Relaxed structures: Fm-3m Pt(111) on R-3m As(0001)

13 cells of Pt(111) on 7 of As(0001), with [31-4] along [41-50]; the film is strained by −0.7% and −0.7% in the plane and +1.1% along its normal. The learned potential PET-MAD placed the film on the substrate, for up to three pairs of terminations. DFT then relaxed up to 6 Å on each side of the interface, with the rest of the substrate held and the rest of the film rigid, and the same atoms of each slab alone.

The interface (As56Pt78), relaxed in r2SCAN+rVV10:
134
Lattice="-1.8827 9.7827 0 -7.5307 -6.5218 0 0 0 40.32" pbc="T T F"
As -7.526 -6.519 7.392
As -5.643 -3.258 7.392
As -7.526 0.003 7.392
As -3.76 0.003 7.392
As -5.643 3.264 7.392
As -1.878 3.264 7.392
As -3.76 6.525 7.392
As -7.527 -2.171 8.686
As -3.761 -2.171 8.686
As -5.644 1.09 8.686
As -1.879 1.09 8.686
As -7.527 4.351 8.686
As -3.761 4.351 8.686
As -1.879 7.612 8.686
As -7.53 -4.348 10.984
As -5.647 -1.087 10.984
As -1.882 -1.087 10.984
As -7.53 2.174 10.984
As -3.765 2.174 10.984
As -5.647 5.435 10.984
As -1.882 5.435 10.984
As -5.648 -3.261 12.263
As -7.531 0 12.263
As -3.765 0 12.263
As 0 0 12.263
As -5.648 3.261 12.263
As -1.883 3.261 12.263
As -3.765 6.522 12.263
As -7.531 -2.174 14.555
As -3.765 -2.174 14.555
As -5.648 1.087 14.555
As -1.883 1.087 14.555
As -7.531 4.348 14.555
As -3.765 4.348 14.555
As -1.883 7.609 14.555
As -7.508 -4.355 15.833
As -5.658 -1.06 15.834
As -1.886 -1.087 15.812
As -1.91 5.416 15.84
As -7.563 2.167 15.88
As -3.752 2.16 15.875
As -5.654 5.456 15.878
As -5.681 -3.225 17.979
As -3.729 -0.082 17.993
As -7.546 -0.042 17.98
As -0.082 0.01 17.986
As -1.847 3.264 17.968
As -3.713 6.586 17.98
As -5.651 3.258 18.085
As -5.641 0.976 19.186
As -7.624 4.392 19.181
As -3.678 4.398 19.172
As -3.749 -2.341 19.429
As -2.022 1.152 19.446
As -1.761 7.692 19.433
As -7.546 -2.182 19.529
Pt -6.085 -5.075 21.503
Pt -5.969 -2.263 21.495
Pt -3.511 -1.049 21.509
Pt -8.3 -0.793 21.489
Pt -1.058 0.229 21.517
Pt -5.802 0.506 21.502
Pt -3.34 1.744 21.497
Pt -8.129 1.967 21.497
Pt -0.873 2.966 21.475
Pt -3.259 4.485 21.498
Pt -5.544 6.003 21.482
Pt -3.043 7.248 21.5
Pt -5.676 3.227 21.593
Pt -6.801 -3.612 23.823
Pt -1.888 -1.099 23.835
Pt -6.665 -0.832 23.824
Pt -4.194 0.404 23.831
Pt -8.845 3.414 23.834
Pt -1.611 4.413 23.825
Pt -6.364 4.684 23.85
Pt -3.913 5.934 23.824
Pt -1.452 7.162 23.848
Pt -4.368 -2.349 23.851
Pt -1.726 1.677 23.85
Pt -6.537 1.913 23.856
Pt -4.055 3.153 23.851
Pt -7.644 -4.916 26.122
Pt -5.186 -3.664 26.119
Pt -7.506 -2.161 26.101
Pt -5.046 -0.904 26.122
Pt -2.581 0.348 26.119
Pt -7.36 0.599 26.117
Pt -4.896 1.849 26.124
Pt -2.436 3.109 26.119
Pt -7.217 3.36 26.125
Pt -4.75 4.615 26.12
Pt -2.291 5.863 26.123
Pt -4.604 7.371 26.117
Pt -2.147 8.628 26.118
Pt -6.026 -4.974 28.387
Pt -5.882 -2.215 28.387
Pt -3.42 -0.961 28.387
Pt -8.199 -0.71 28.387
Pt -0.958 0.293 28.387
Pt -5.737 0.544 28.387
Pt -3.275 1.798 28.387
Pt -8.054 2.049 28.387
Pt -0.813 3.053 28.387
Pt -5.592 3.304 28.387
Pt -3.13 4.558 28.387
Pt -5.447 6.063 28.387
Pt -2.985 7.317 28.387
Pt -6.75 -3.554 30.661
Pt -4.289 -2.3 30.661
Pt -1.827 -1.046 30.661
Pt -6.606 -0.795 30.661
Pt -4.144 0.459 30.661
Pt -1.682 1.714 30.661
Pt -6.461 1.964 30.661
Pt -3.999 3.219 30.661
Pt -8.778 3.469 30.661
Pt -1.537 4.473 30.661
Pt -6.316 4.724 30.661
Pt -3.854 5.978 30.661
Pt -1.392 7.232 30.661
Pt -7.621 -4.889 32.975
Pt -5.16 -3.635 32.975
Pt -7.477 -2.13 32.975
Pt -5.015 -0.876 32.975
Pt -2.553 0.378 32.975
Pt -7.332 0.629 32.975
Pt -4.87 1.883 32.975
Pt -2.408 3.138 32.975
Pt -7.187 3.388 32.975
Pt -4.725 4.643 32.975
Pt -2.263 5.897 32.975
Pt -4.58 7.402 32.975
Pt -2.118 8.656 32.975

The strained slab of Fm-3m Pt(111) alone (Pt78), relaxed in r2SCAN+rVV10:
78
Lattice="-1.8827 9.7827 0 -7.5307 -6.5218 0 0 0 25.6" pbc="T T F"
Pt -6.096 -5.031 7.105
Pt -5.951 -2.272 7.105
Pt -3.489 -1.017 7.106
Pt -8.268 -0.767 7.106
Pt -1.027 0.237 7.106
Pt -5.806 0.488 7.106
Pt -3.344 1.742 7.106
Pt -8.123 1.993 7.106
Pt -0.882 2.996 7.106
Pt -5.661 3.247 7.106
Pt -3.199 4.501 7.106
Pt -5.517 6.006 7.106
Pt -3.054 7.26 7.106
Pt -6.806 -3.614 9.407
Pt -4.344 -2.36 9.407
Pt -1.882 -1.106 9.407
Pt -6.661 -0.855 9.408
Pt -4.199 0.399 9.408
Pt -1.738 1.653 9.407
Pt -6.517 1.904 9.408
Pt -4.055 3.158 9.408
Pt -8.834 3.409 9.408
Pt -1.593 4.412 9.408
Pt -6.372 4.663 9.408
Pt -3.91 5.917 9.408
Pt -1.448 7.171 9.408
Pt -7.677 -4.959 11.674
Pt -5.215 -3.705 11.674
Pt -7.533 -2.2 11.674
Pt -5.071 -0.946 11.674
Pt -2.609 0.308 11.674
Pt -7.388 0.559 11.674
Pt -4.926 1.813 11.674
Pt -2.464 3.067 11.674
Pt -7.243 3.318 11.674
Pt -4.781 4.572 11.674
Pt -2.319 5.827 11.674
Pt -4.636 7.332 11.674
Pt -2.174 8.586 11.674
Pt -6.082 -5.035 13.937
Pt -5.937 -2.276 13.937
Pt -3.475 -1.022 13.937
Pt -8.254 -0.771 13.937
Pt -1.013 0.232 13.937
Pt -5.792 0.483 13.937
Pt -3.33 1.737 13.937
Pt -8.109 1.988 13.937
Pt -0.868 2.992 13.937
Pt -5.647 3.242 13.937
Pt -3.185 4.497 13.937
Pt -5.503 6.002 13.937
Pt -3.041 7.256 13.937
Pt -6.806 -3.615 16.211
Pt -4.344 -2.361 16.211
Pt -1.882 -1.107 16.211
Pt -6.661 -0.856 16.211
Pt -4.199 0.398 16.211
Pt -1.737 1.652 16.211
Pt -6.516 1.903 16.211
Pt -4.054 3.157 16.211
Pt -8.833 3.408 16.211
Pt -1.592 4.412 16.211
Pt -6.372 4.662 16.211
Pt -3.909 5.917 16.211
Pt -1.448 7.171 16.211
Pt -7.677 -4.95 18.525
Pt -5.215 -3.696 18.525
Pt -7.532 -2.191 18.525
Pt -5.07 -0.937 18.525
Pt -2.608 0.317 18.525
Pt -7.387 0.568 18.525
Pt -4.925 1.822 18.525
Pt -2.463 3.076 18.525
Pt -7.242 3.327 18.525
Pt -4.78 4.582 18.525
Pt -2.318 5.836 18.525
Pt -4.636 7.341 18.525
Pt -2.174 8.595 18.525
